Relaxed point defects in Cu3TaTe2Se2 (Cmm2)

Each is one defect in a periodic cell, named by the atoms that it adds and removes. Nearby atoms may have rearranged, and its site needn't be the most stable one. Unless it was free, the lattice is the bulk crystal's, which may come from another functional.

Ta in place of one Te atom (Cu18Se12Ta7Te11, charge -3, atomic moments summing to 1.3 μB), relaxed in r2SCAN+rVV10:
48
Lattice="0 8.254 -5.7376 0 -8.254 -5.7376 -12.1211 4.127 0" pbc="T T T"
Cu -0.027 0.008 -11.362
Se -8.06 1.95 -10.106
Se -12.049 2.125 -10.001
Se -3.994 2.122 -10.049
Se -12.077 6.15 -10
Cu -1.966 -2.017 -8.687
Ta -8.084 -0.049 -8.705
Cu -6.052 2.035 -8.737
Cu -1.977 2.02 -8.647
Cu -9.938 2.21 -8.591
Ta -4.114 4.115 -8.622
Cu -9.971 6.081 -8.614
Ta -11.792 4.139 -8.417
Te -5.876 -0.017 -7.184
Te -6.401 4.101 -7.168
Te -6.209 -4.129 -7.116
Te -1.847 -4.109 -7.134
Te -2.118 -0.018 -7.057
Te -10.218 0.078 -7.14
Te -1.93 4.098 -7.083
Te -10.256 8.174 -7.132
Ta -9.689 4.163 -6.952
Cu -8.034 0.049 -5.786
Cu -4.161 4.16 -5.771
Cu -8.073 8.185 -5.786
Cu -4.011 -4.139 -5.74
Cu -11.938 4.127 -5.727
Se -8.064 -1.959 -4.365
Se -8.124 2.09 -4.385
Se -8.125 6.165 -4.363
Se -4.024 -2.145 -4.307
Se -0.013 -1.99 -4.271
Se 0.001 1.985 -4.285
Se -4.067 2.148 -4.337
Se -4.039 6.134 -4.318
Cu -6.076 -2.063 -2.969
Ta -8.116 0.05 -2.967
Cu -6.097 2.105 -2.995
Cu -6.085 6.154 -2.98
Cu -2.043 -2.075 -2.871
Cu -10.115 2.069 -2.894
Cu -2.044 2.054 -2.917
Ta -4.022 4.137 -2.913
Cu -10.114 6.186 -2.889
Ta -0.021 -0.001 -2.85
Te -5.909 0.025 -1.445
Te -2.2 0.003 -1.317
Te -9.969 4.132 -1.314

Ta in place of one Te atom (Cu18Se12Ta7Te11, charge +2, atomic moments summing to 0.8 μB), relaxed in r2SCAN+rVV10:
48
Lattice="0 8.254 -5.7376 0 -8.254 -5.7376 -12.1211 4.127 0" pbc="T T T"
Se -8.112 1.967 -10.055
Se -4.068 2.081 -10.033
Se -11.948 2.19 -9.944
Cu -10.178 6.301 -9.026
Cu -1.929 -2.087 -8.71
Ta -8.107 -0.026 -8.665
Cu -6.098 2.007 -8.699
Cu -2.063 2.048 -8.653
Ta -4.162 4.08 -8.634
Ta -11.962 4.236 -8.605
Cu -9.832 2.634 -8.308
Te -1.844 -4.18 -7.18
Te -5.922 -0.049 -7.141
Te -2.058 -0.035 -7.118
Te -10.244 0.151 -7.142
Te -6.442 4.053 -7.121
Te -1.972 4.13 -7.117
Te -10.304 8.017 -7.098
Te -5.907 8.207 -7.116
Ta -9.677 4.921 -6.961
Cu -4.018 -4.206 -5.756
Cu -8.094 -0.002 -5.754
Cu -11.83 4.126 -5.836
Cu -4.175 4.17 -5.757
Cu -8.107 8.171 -5.764
Cu -0.042 8.187 -5.732
Se -0.154 -6.257 -4.444
Se -8.072 -2.038 -4.383
Se -12.112 2.119 -4.379
Se -4.072 2.131 -4.364
Se -12.039 6.077 -4.354
Se -4.105 -2.206 -4.329
Se -8.097 1.941 -4.274
Se -4.03 6.141 -4.305
Se -8.138 6.178 -4.325
Cu -2.069 -2.104 -2.997
Cu -10.142 1.982 -2.964
Cu -2.036 2.009 -3.014
Cu -6.08 6.154 -2.967
Cu -6.12 -2.114 -2.921
Ta -8.07 -0.068 -2.899
Cu -6.051 2.023 -2.931
Ta -12.112 4.081 -2.921
Ta -4.038 4.12 -2.932
Cu -10.12 6.188 -2.87
Te -2.181 -0.049 -1.438
Te -9.962 4.048 -1.372
Te -6.21 4.09 -1.394

Ta in place of one Te atom (Cu18Se12Ta7Te11, charge -2, atomic moments summing to 0.7 μB), loosely relaxed in r2SCAN+rVV10:
48
Lattice="0 8.254 -5.7376 0 -8.254 -5.7376 -12.1211 4.127 0" pbc="T T T"
Cu -0.024 0.001 -11.374
Se -8.065 1.977 -10.076
Se -12.066 2.114 -10.019
Se -4.005 2.121 -10.045
Se -12.084 6.15 -10.02
Cu -1.966 -2.025 -8.68
Ta -8.083 -0.029 -8.694
Cu -6.05 2.043 -8.714
Cu -1.982 2.021 -8.662
Cu -9.983 2.2 -8.607
Ta -4.089 4.107 -8.624
Cu -9.998 6.085 -8.626
Ta -11.827 4.135 -8.438
Te -5.882 -0.023 -7.176
Te -6.356 4.109 -7.154
Te -6.211 -4.132 -7.124
Te -1.853 -4.119 -7.132
Te -2.149 -0.013 -7.07
Te -10.224 0.085 -7.143
Te -1.921 4.104 -7.097
Te -10.239 8.179 -7.143
Ta -9.738 4.15 -6.976
Cu -8.044 0.024 -5.779
Cu -4.134 4.156 -5.753
Cu -8.065 8.231 -5.773
Cu -4.023 -4.14 -5.738
Cu -11.982 4.136 -5.749
Se -8.114 2.054 -4.355
Se -8.113 6.194 -4.357
Se -4.032 -2.148 -4.301
Se -8.06 -1.977 -4.339
Se -4.042 2.147 -4.326
Se -12.118 2.154 -4.281
Se -12.111 6.111 -4.288
Se -4.028 6.134 -4.308
Cu -6.066 -2.064 -2.957
Ta -8.091 0.029 -2.956
Cu -6.07 2.084 -2.98
Cu -6.078 6.164 -2.983
Cu -2.036 -2.071 -2.886
Ta -0.023 0.005 -2.863
Cu -10.116 2.062 -2.893
Cu -2.031 2.059 -2.922
Ta -4.028 4.142 -2.905
Cu -10.109 6.195 -2.893
Te -5.903 0.014 -1.426
Te -2.186 0.006 -1.331
Te -9.974 4.131 -1.329

One interstitial Cu atom (Cu37Se24Ta12Te24, charge +1), relaxed in r2SCAN+rVV10:
97
Lattice="-8.0807 0 -11.4752 8.0807 0 -11.4752 4.0404 -12.381 -5.7376" pbc="T T T"
Ta 4.05 -12.371 -25.858
Te 1.886 -12.377 -24.329
Te 6.226 -12.37 -24.342
Te 2.18 -8.246 -24.341
Cu 4.066 -12.377 -22.954
Cu 0.011 -8.248 -22.96
Se 4.039 -10.377 -21.534
Se -0.005 -10.242 -21.536
Se 0 -6.248 -21.542
Se 4.038 -6.114 -21.541
Se 0.008 -1.988 -21.537
Cu 2.015 -10.311 -20.16
Cu 6.063 -10.287 -20.182
Cu 2.019 -6.184 -20.164
Cu 2.024 -2.052 -20.164
Ta 4.044 -12.362 -20.116
Ta 0.002 -8.243 -20.128
Ta 4.04 -4.115 -20.137
Te -1.853 -12.369 -18.604
Te 1.866 -12.372 -18.602
Te -2.168 -8.237 -18.604
Te 2.175 -8.245 -18.605
Te 5.916 -8.238 -18.604
Te -1.87 -4.11 -18.613
Te 1.86 -4.117 -18.616
Te 6.206 -12.297 -18.55
Te 9.968 -12.302 -18.545
Cu 4.033 -4.151 -17.261
Cu -4.003 -12.377 -17.21
Cu 4.022 -12.378 -17.212
Cu 8.091 -8.251 -17.226
Cu 0.006 -8.25 -17.226
Se 4.046 -2.145 -15.855
Se -4.039 -10.376 -15.795
Se 4.031 -10.377 -15.797
Se -0.005 -10.242 -15.799
Se 8.077 -10.243 -15.795
Se -0.007 -6.251 -15.81
Se 8.089 -6.252 -15.811
Se -4.043 -6.109 -15.81
Se 4.049 -6.136 -15.833
Se -4.044 -2.116 -15.804
Se 0.041 -1.979 -15.763
Cu 2.036 -6.216 -14.473
Cu 6.059 -6.212 -14.459
Ta 4.039 -12.371 -14.382
Cu -2.022 -10.306 -14.422
Cu 2.012 -10.313 -14.423
Cu 6.053 -10.308 -14.422
Cu 10.098 -10.315 -14.422
Ta -0.001 -8.244 -14.391
Ta 8.089 -8.244 -14.388
Cu -2.025 -6.184 -14.426
Ta -4.039 -4.116 -14.397
Ta 4.047 -4.136 -14.426
Cu -2.018 -2.055 -14.423
Cu 2.085 -2.033 -14.381
Cu 6.003 -2.038 -14.367
Te 1.869 -12.37 -12.86
Te 6.21 -12.371 -12.859
Te -2.171 -8.243 -12.865
Te 2.176 -8.244 -12.869
Te 5.916 -8.244 -12.862
Te 1.855 -4.157 -12.903
Te 6.226 -4.156 -12.883
Te -6.206 -4.12 -12.865
Te -1.87 -4.119 -12.868
Cu 4.037 -1.853 -12.644
Cu 4.039 -12.379 -11.48
Cu 0.003 -8.237 -11.493
Cu -4.037 -4.12 -11.49
Cu 4.029 -4.137 -11.533
Se 4.037 -10.379 -10.06
Se 0.002 -10.231 -10.074
Se -0.005 -6.24 -10.069
Se 4.036 -6.092 -10.075
Se -4.042 -2.118 -10.07
Se 4.04 -2.074 -10.071
Se -0.012 -1.988 -10.06
Cu 2.017 -10.291 -8.701
Cu 6.056 -10.304 -8.684
Ta 0.007 -8.234 -8.657
Cu -2.023 -6.181 -8.69
Cu 2.016 -6.167 -8.695
Cu 6.059 -6.177 -8.693
Ta 4.043 -4.102 -8.667
Cu -2.031 -2.049 -8.683
Cu 2.011 -2.046 -8.695
Cu 6.07 -2.049 -8.691
Ta 4.046 -12.363 -8.639
Te 2.181 -8.229 -7.134
Te -1.865 -4.115 -7.136
Te 1.872 -4.104 -7.137
Cu 4.04 -4.113 -5.759
Se -0.042 -1.98 -4.288
Cu 2.021 -6.182 -2.95
Cu 2.013 -2.057 -2.945

One Cu vacancy (Cu35Se24Ta12Te24, charge -1), relaxed in r2SCAN+rVV10:
95
Lattice="-8.0807 0 -11.4752 8.0807 0 -11.4752 4.0404 -12.381 -5.7376" pbc="T T T"
Ta 4.047 -12.362 -25.872
Te 6.21 -12.326 -24.39
Te 2.182 -8.266 -24.353
Cu 0.017 -8.252 -22.96
Se 4.041 -10.398 -21.542
Se -0.004 -10.248 -21.533
Se -0.004 -6.255 -21.535
Se 4.039 -6.121 -21.54
Se -0.004 -1.998 -21.544
Cu 2.021 -10.318 -20.164
Cu 6.057 -10.316 -20.162
Cu 2.019 -6.186 -20.161
Ta 0.007 -8.251 -20.122
Ta 4.036 -4.126 -20.125
Cu 2.007 -2.052 -20.143
Te -1.886 -12.377 -18.592
Te 1.873 -12.375 -18.597
Te -2.149 -8.26 -18.582
Te 5.916 -8.253 -18.602
Te 2.191 -8.249 -18.614
Te -1.862 -4.126 -18.603
Te 1.87 -4.127 -18.597
Te -2.161 0 -18.59
Cu 12.092 -12.369 -17.221
Cu 0.039 -8.267 -17.214
Cu 8.088 -8.255 -17.222
Cu -4.028 -4.128 -17.216
Cu 4.043 -4.131 -17.221
Cu 0.036 -0.019 -17.234
Se -4.052 -10.399 -15.792
Se 4.056 -10.384 -15.805
Se 8.067 -10.251 -15.802
Se 0.012 -10.24 -15.789
Se -0.006 -6.256 -15.801
Se 8.075 -6.26 -15.795
Se -4.04 -6.125 -15.792
Se 4.033 -6.125 -15.796
Se -4.044 -2.131 -15.793
Se 4.033 -2.134 -15.802
Se -0.006 -2.005 -15.794
Ta 4.045 -12.375 -14.389
Cu 2.032 -10.301 -14.449
Cu 6.058 -10.316 -14.424
Cu 10.094 -10.335 -14.445
Ta -0.001 -8.276 -14.395
Ta 8.084 -8.261 -14.386
Cu -2.023 -6.212 -14.405
Cu 2.009 -6.194 -14.419
Cu 6.053 -6.196 -14.42
Ta -4.033 -4.13 -14.384
Ta 4.043 -4.128 -14.388
Cu -2.025 -2.063 -14.415
Cu 2.014 -2.07 -14.423
Cu 6.055 -2.063 -14.427
Ta -0.001 -0.006 -14.392
Te 1.87 -12.363 -12.874
Te -2.16 -8.318 -12.913
Te 2.17 -8.253 -12.855
Te 5.917 -8.258 -12.855
Te -6.202 -4.128 -12.855
Te -1.861 -4.131 -12.863
Te 1.874 -4.128 -12.858
Te 6.215 -4.126 -12.865
Te 2.173 -0.002 -12.87
Te 5.896 -0.006 -12.874
Cu -0.023 -8.234 -11.499
Cu -4.025 -4.123 -11.48
Cu 4.048 -4.127 -11.481
Cu 0.009 0.001 -11.485
Se 4.034 -10.387 -10.059
Se -0.008 -10.236 -10.069
Se -0.005 -6.249 -10.058
Se 4.034 -6.124 -10.057
Se -4.052 -2.128 -10.053
Se 4.036 -2.132 -10.058
Se -0.005 -1.994 -10.059
Cu 2.008 -10.322 -8.687
Cu 6.054 -10.315 -8.681
Ta 0.005 -8.248 -8.655
Cu -2.026 -6.189 -8.685
Cu 2.012 -6.186 -8.681
Cu 6.053 -6.199 -8.679
Cu -2.028 -2.055 -8.683
Cu 2.014 -2.066 -8.683
Cu 6.06 -2.056 -8.686
Ta 4.044 -4.127 -8.647
Te 2.176 -8.257 -7.127
Te -1.87 -4.122 -7.127
Te 1.877 -4.126 -7.116
Te 2.175 0.001 -7.125
Cu 0.001 0 -5.749
Se -0.004 -2 -4.328
Cu 2.016 -6.19 -2.945
Cu 2.013 -2.064 -2.945
Ta -0.003 -0.005 -2.913
